Relaxed structures: Rh(111) on GeO2(101) (rutile structure)

The metal film is strained to fit the substrate, and the learned potential PET-MAD placed it. DFT then relaxed the substrate's upper half and the film's two nearest planes, with the rest of the film rigid.

The substrate's slab alone (32 Ge and 64 O atoms), relaxed in r2SCAN+rVV10:
96
Lattice="-5.2505 4.3976 0 -10.5011 -8.7952 0 0 0 28.2221" pbc="T T F"
O -9.733 -5.85 5.5
O -12.358 -5.141 5.5
O -7.107 -5.141 5.5
O -9.733 -1.453 5.5
O -4.482 -1.453 5.5
O -7.107 -0.744 5.5
O -1.857 -0.744 5.5
O -4.482 2.945 5.5
Ge -11.21 -6.256 6.359
Ge -13.835 -4.736 6.359
Ge -8.585 -4.736 6.359
Ge -11.21 -1.858 6.359
Ge -5.96 -1.858 6.359
Ge -8.585 -0.338 6.359
Ge -3.334 -0.338 6.359
Ge -5.96 2.539 6.359
O -9.86 -8.004 7.023
O -9.86 -3.606 7.023
O -4.609 -3.606 7.023
O -12.485 -2.987 7.022
O -7.234 -2.987 7.022
O -4.609 0.791 7.023
O -7.234 1.41 7.022
O -1.984 1.41 7.022
O -11.09 -5.695 8.082
O -13.715 -5.298 8.081
O -8.464 -5.298 8.081
O -11.09 -1.297 8.082
O -5.839 -1.297 8.082
O -8.464 -0.901 8.081
O -3.214 -0.901 8.081
O -5.839 3.101 8.082
Ge -12.573 -6.653 8.756
Ge -15.198 -4.34 8.756
Ge -9.948 -4.34 8.756
Ge -12.573 -2.256 8.756
Ge -7.322 -2.256 8.756
Ge -9.948 0.057 8.756
Ge -4.697 0.057 8.756
Ge -7.322 2.142 8.756
O -11.452 -7.941 9.501
O -11.452 -3.543 9.501
O -6.201 -3.543 9.501
O -14.077 -3.053 9.501
O -8.826 -3.053 9.501
O -6.201 0.854 9.501
O -8.826 1.344 9.501
O -3.576 1.344 9.501
O -12.646 -5.742 10.435
O -7.395 -5.742 10.435
O -10.02 -5.252 10.435
O -7.395 -1.344 10.435
O -2.145 -1.344 10.435
O -10.02 -0.854 10.435
O -4.77 -0.854 10.435
O -4.77 3.543 10.435
Ge -8.899 -6.539 11.18
Ge -11.524 -4.455 11.18
Ge -6.273 -4.455 11.18
Ge -8.899 -2.141 11.18
Ge -3.648 -2.141 11.18
Ge -6.273 -0.058 11.18
Ge -1.023 -0.058 11.18
Ge -3.648 2.256 11.18
O -10.377 -7.502 11.856
O -13.003 -3.493 11.856
O -7.752 -3.493 11.856
O -10.377 -3.104 11.856
O -5.127 -3.104 11.856
O -7.752 0.905 11.856
O -2.502 0.905 11.856
O -5.127 1.294 11.856
O -8.983 -5.811 12.914
O -11.609 -5.182 12.914
O -6.358 -5.182 12.914
O -8.983 -1.414 12.914
O -3.733 -1.414 12.914
O -6.358 -0.784 12.914
O -1.108 -0.784 12.914
O -3.733 2.984 12.914
Ge -10.237 -6.951 13.579
Ge -12.862 -4.043 13.579
Ge -7.612 -4.043 13.579
Ge -10.237 -2.553 13.579
Ge -4.986 -2.553 13.579
Ge -7.612 0.354 13.579
Ge -2.361 0.354 13.579
Ge -4.986 1.845 13.579
O -11.713 -7.337 14.44
O -14.338 -3.657 14.44
O -9.087 -3.657 14.44
O -11.713 -2.939 14.44
O -6.462 -2.939 14.44
O -9.087 0.741 14.44
O -3.837 0.741 14.44
O -6.462 1.458 14.44

The strained film alone (60 Rh atoms), relaxed in r2SCAN+rVV10:
60
Lattice="-5.2505 4.3976 0 -10.5011 -8.7952 0 0 0 28.2221" pbc="T T F"
Rh -10.586 -7.269 16.69
Rh -13.037 -6.389 16.69
Rh -8.486 -5.51 16.69
Rh -10.936 -4.63 16.69
Rh -13.387 -3.751 16.69
Rh -6.386 -3.751 16.69
Rh -8.836 -2.871 16.69
Rh -11.286 -1.992 16.69
Rh -4.286 -1.992 16.69
Rh -6.736 -1.112 16.69
Rh -9.186 -0.233 16.69
Rh -2.186 -0.233 16.69
Rh -4.636 0.647 16.69
Rh -7.086 1.526 16.69
Rh -4.986 3.285 16.69
Rh -9.083 -6.939 18.855
Rh -11.533 -6.059 18.855
Rh -13.983 -5.18 18.855
Rh -6.983 -5.18 18.855
Rh -9.433 -4.3 18.855
Rh -11.883 -3.421 18.855
Rh -4.882 -3.421 18.855
Rh -7.333 -2.541 18.855
Rh -9.783 -1.662 18.855
Rh -2.782 -1.662 18.855
Rh -5.232 -0.782 18.855
Rh -7.683 0.097 18.855
Rh -0.682 0.097 18.855
Rh -3.132 0.977 18.855
Rh -5.582 1.856 18.855
Rh -10.028 -5.728 21.016
Rh -12.478 -4.849 21.016
Rh -14.928 -3.969 21.016
Rh -7.928 -3.969 21.016
Rh -10.378 -3.09 21.016
Rh -12.828 -2.21 21.016
Rh -5.827 -2.21 21.016
Rh -8.278 -1.331 21.016
Rh -10.728 -0.451 21.016
Rh -3.727 -0.451 21.016
Rh -6.177 0.428 21.016
Rh -8.628 1.308 21.016
Rh -1.627 1.308 21.016
Rh -4.077 2.187 21.016
Rh -6.527 3.067 21.016
Rh -10.611 -7.194 23.203
Rh -13.061 -6.315 23.203
Rh -8.511 -5.435 23.203
Rh -10.961 -4.556 23.203
Rh -13.412 -3.676 23.203
Rh -6.411 -3.676 23.203
Rh -8.861 -2.797 23.203
Rh -11.311 -1.917 23.203
Rh -4.311 -1.917 23.203
Rh -6.761 -1.038 23.203
Rh -9.211 -0.158 23.203
Rh -2.21 -0.158 23.203
Rh -4.661 0.721 23.203
Rh -7.111 1.601 23.203
Rh -5.011 3.36 23.203
